Relaxed surfaces of TiO2 (Pnma)

Miller indices refer to the conventional cell with roughly a = 9.5 Å, b = 3.0 Å, c = 4.9 Å. A slab's termination, or an adsorbate's site, needn't be the most stable one. Unless it was free, the lattice is the bulk crystal's, which may come from another functional.

A (001) slab (16 O and 8 Ti atoms), relaxed in r2SCAN:
24
Lattice="2.9595 0 0 0 9.4025 0 0 0 24.0585" pbc="T T F"
O 2.22 4.376 7.432
O 0.74 6.868 7.653
Ti 0.74 3.612 8.417
Ti 2.22 6.178 8.442
O 2.22 2.458 9.063
O 0.74 4.992 9.468
O 0.74 0.244 9.805
O 2.22 7.22 10.062
Ti 2.22 1.205 10.526
Ti 0.74 8.031 11.083
O 0.74 2.128 11.516
O 2.22 9.059 11.785
O 2.22 4.358 12.273
O 0.74 6.83 12.543
Ti 0.74 3.33 12.976
Ti 2.22 5.906 13.533
O 2.22 2.518 13.996
O 0.74 4.945 14.253
O 0.74 0.291 14.591
O 2.22 7.159 14.996
Ti 2.22 1.477 15.616
Ti 0.74 8.313 15.642
O 0.74 2.167 16.406
O 2.22 9.078 16.626

A (001) slab with OH added as an adsorbate (1 H, 33 O and 16 Ti atoms, net moment 1 μB), relaxed in r2SCAN with the first 30 atoms held:
50
Lattice="5.919 0 0 0 9.4025 0 0 0 24.0585" pbc="T T F"
O 2.22 4.376 6.182
O 5.179 4.376 6.182
O 0.74 6.868 6.403
O 3.699 6.868 6.403
Ti 0.74 3.612 7.167
Ti 3.699 3.612 7.167
Ti 2.22 6.178 7.192
Ti 5.179 6.178 7.192
O 2.22 2.458 7.813
O 5.179 2.458 7.813
O 0.74 4.992 8.218
O 3.699 4.992 8.218
O 0.74 0.244 8.555
O 3.699 0.244 8.555
O 2.22 7.22 8.812
O 5.179 7.22 8.812
Ti 2.22 1.205 9.276
Ti 5.179 1.205 9.276
Ti 0.74 8.031 9.833
Ti 3.699 8.031 9.833
O 0.74 2.128 10.266
O 3.699 2.128 10.266
O 2.22 9.059 10.535
O 5.179 9.059 10.535
O 2.22 4.358 11.023
O 5.179 4.358 11.023
O 0.74 6.83 11.293
O 3.699 6.83 11.293
Ti 0.74 3.33 11.726
Ti 3.699 3.33 11.726
Ti 2.218 5.915 12.286
Ti 5.182 5.914 12.284
O 2.209 2.501 12.737
O 5.191 2.499 12.737
O 0.74 4.943 13.008
O 3.699 4.937 12.999
O 3.7 0.303 13.314
O 0.742 0.249 13.51
O 2.217 7.147 13.747
O 5.178 7.149 13.745
Ti 3.696 8.317 14.344
Ti 2.217 1.465 14.361
Ti 5.184 1.461 14.363
Ti 0.733 7.908 14.845
O 0.74 2.161 15.168
O 3.7 2.154 15.155
O 2.222 9.079 15.361
O 5.164 9.075 15.368
H 0.75 5.743 16.226
O 0.739 6.702 16.15

A (001) slab with OH added as an adsorbate (1 H, 33 O and 16 Ti atoms, net moment 1 μB), relaxed in r2SCAN with the first 30 atoms held:
50
Lattice="5.919 0 0 0 9.4025 0 0 0 24.0585" pbc="T T F"
O 2.22 4.376 6.182
O 5.179 4.376 6.182
O 0.74 6.868 6.403
O 3.699 6.868 6.403
Ti 0.74 3.612 7.167
Ti 3.699 3.612 7.167
Ti 2.22 6.178 7.192
Ti 5.179 6.178 7.192
O 2.22 2.458 7.813
O 5.179 2.458 7.813
O 0.74 4.992 8.218
O 3.699 4.992 8.218
O 0.74 0.244 8.555
O 3.699 0.244 8.555
O 2.22 7.22 8.812
O 5.179 7.22 8.812
Ti 2.22 1.205 9.276
Ti 5.179 1.205 9.276
Ti 0.74 8.031 9.833
Ti 3.699 8.031 9.833
O 0.74 2.128 10.266
O 3.699 2.128 10.266
O 2.22 9.059 10.535
O 5.179 9.059 10.535
O 2.22 4.358 11.023
O 5.179 4.358 11.023
O 0.74 6.83 11.293
O 3.699 6.83 11.293
Ti 0.74 3.33 11.726
Ti 3.699 3.33 11.726
Ti 2.216 5.901 12.269
Ti 5.178 5.911 12.292
O 2.217 2.505 12.737
O 5.184 2.523 12.747
O 0.742 4.944 13.001
O 3.697 4.945 13.001
O 3.714 0.278 13.341
O 0.712 0.276 13.469
O 5.181 7.166 13.739
O 2.205 7.152 13.758
Ti 2.216 1.457 14.376
Ti 5.211 1.499 14.355
Ti 3.691 8.297 14.379
Ti 0.756 8.221 14.512
O 3.703 2.161 15.14
O 0.749 2.193 15.176
O 2.268 9.087 15.399
O 5.106 9.097 15.438
O 0.243 7.453 16.377
H 0.522 8.061 17.08

A (001) slab (32 O and 16 Ti atoms), relaxed in r2SCAN with the first 30 atoms held:
48
Lattice="5.919 0 0 0 9.4025 0 0 0 24.0585" pbc="T T F"
O 2.22 4.376 6.182
O 5.179 4.376 6.182
O 0.74 6.868 6.403
O 3.699 6.868 6.403
Ti 0.74 3.612 7.167
Ti 3.699 3.612 7.167
Ti 2.22 6.178 7.192
Ti 5.179 6.178 7.192
O 2.22 2.458 7.813
O 5.179 2.458 7.813
O 0.74 4.992 8.218
O 3.699 4.992 8.218
O 0.74 0.244 8.555
O 3.699 0.244 8.555
O 2.22 7.22 8.812
O 5.179 7.22 8.812
Ti 2.22 1.205 9.276
Ti 5.179 1.205 9.276
Ti 0.74 8.031 9.833
Ti 3.699 8.031 9.833
O 0.74 2.128 10.266
O 3.699 2.128 10.266
O 2.22 9.059 10.535
O 5.179 9.059 10.535
O 2.22 4.358 11.023
O 5.179 4.358 11.023
O 0.74 6.83 11.293
O 3.699 6.83 11.293
Ti 0.74 3.33 11.726
Ti 3.699 3.33 11.726
Ti 2.22 5.907 12.284
Ti 5.179 5.907 12.284
O 2.22 2.517 12.747
O 5.179 2.517 12.747
O 0.74 4.944 13.003
O 3.699 4.944 13.003
O 0.74 0.289 13.341
O 3.699 0.289 13.34
O 2.22 7.159 13.746
O 5.179 7.159 13.746
Ti 2.22 1.478 14.367
Ti 5.179 1.478 14.367
Ti 0.74 8.314 14.392
Ti 3.699 8.313 14.391
O 0.74 2.169 15.155
O 3.699 2.168 15.155
O 2.22 9.078 15.377
O 5.179 9.078 15.377

A (001) slab (32 O and 16 Ti atoms), relaxed in HSE06+D4 with the first 30 atoms held:
48
Lattice="5.919 0 0 0 9.4025 0 0 0 24.0585" pbc="T T F"
O 2.22 4.376 6.182
O 5.179 4.376 6.182
O 0.74 6.868 6.403
O 3.699 6.868 6.403
Ti 0.74 3.612 7.167
Ti 3.699 3.612 7.167
Ti 2.22 6.178 7.192
Ti 5.179 6.178 7.192
O 2.22 2.458 7.813
O 5.179 2.458 7.813
O 0.74 4.992 8.218
O 3.699 4.992 8.218
O 0.74 0.244 8.555
O 3.699 0.244 8.555
O 2.22 7.22 8.812
O 5.179 7.22 8.812
Ti 2.22 1.205 9.276
Ti 5.179 1.205 9.276
Ti 0.74 8.031 9.833
Ti 3.699 8.031 9.833
O 0.74 2.128 10.266
O 3.699 2.128 10.266
O 2.22 9.059 10.535
O 5.179 9.059 10.535
O 2.22 4.358 11.023
O 5.179 4.358 11.023
O 0.74 6.83 11.293
O 3.699 6.83 11.293
Ti 0.74 3.33 11.726
Ti 3.699 3.33 11.726
Ti 2.22 5.894 12.248
Ti 5.179 5.894 12.248
O 2.22 2.52 12.715
O 5.179 2.52 12.715
O 0.74 4.944 12.969
O 3.699 4.944 12.969
O 0.74 0.285 13.288
O 3.699 0.285 13.288
O 2.22 7.159 13.695
O 5.179 7.159 13.695
Ti 2.22 1.457 14.318
Ti 5.179 1.457 14.318
Ti 0.74 8.308 14.315
Ti 3.699 8.308 14.315
O 0.74 2.139 15.091
O 3.699 2.139 15.091
O 2.22 9.07 15.293
O 5.179 9.07 15.293

A (001) slab with OH added as an adsorbate (1 H, 33 O and 16 Ti atoms, net moment 1 μB), relaxed in HSE06+D4 with the first 30 atoms held:
50
Lattice="5.919 0 0 0 9.4025 0 0 0 24.0585" pbc="T T F"
O 2.22 4.376 6.182
O 5.179 4.376 6.182
O 0.74 6.868 6.403
O 3.699 6.868 6.403
Ti 0.74 3.612 7.167
Ti 3.699 3.612 7.167
Ti 2.22 6.178 7.192
Ti 5.179 6.178 7.192
O 2.22 2.458 7.813
O 5.179 2.458 7.813
O 0.74 4.992 8.218
O 3.699 4.992 8.218
O 0.74 0.244 8.555
O 3.699 0.244 8.555
O 2.22 7.22 8.812
O 5.179 7.22 8.812
Ti 2.22 1.205 9.276
Ti 5.179 1.205 9.276
Ti 0.74 8.031 9.833
Ti 3.699 8.031 9.833
O 0.74 2.128 10.266
O 3.699 2.128 10.266
O 2.22 9.059 10.535
O 5.179 9.059 10.535
O 2.22 4.358 11.023
O 5.179 4.358 11.023
O 0.74 6.83 11.293
O 3.699 6.83 11.293
Ti 0.74 3.33 11.726
Ti 3.699 3.33 11.726
Ti 5.182 5.9 12.249
Ti 2.217 5.901 12.251
O 2.209 2.504 12.708
O 5.191 2.502 12.709
O 0.739 4.941 12.974
O 3.7 4.934 12.964
O 3.7 0.302 13.268
O 0.742 0.247 13.425
O 2.219 7.137 13.704
O 5.176 7.139 13.702
Ti 2.223 1.447 14.314
Ti 5.18 1.443 14.316
Ti 3.697 8.313 14.273
Ti 0.734 7.889 14.779
O 0.74 2.121 15.102
O 3.7 2.131 15.092
O 2.216 9.069 15.271
O 5.171 9.064 15.278
O 0.738 6.721 16.099
H 0.747 5.768 16.199
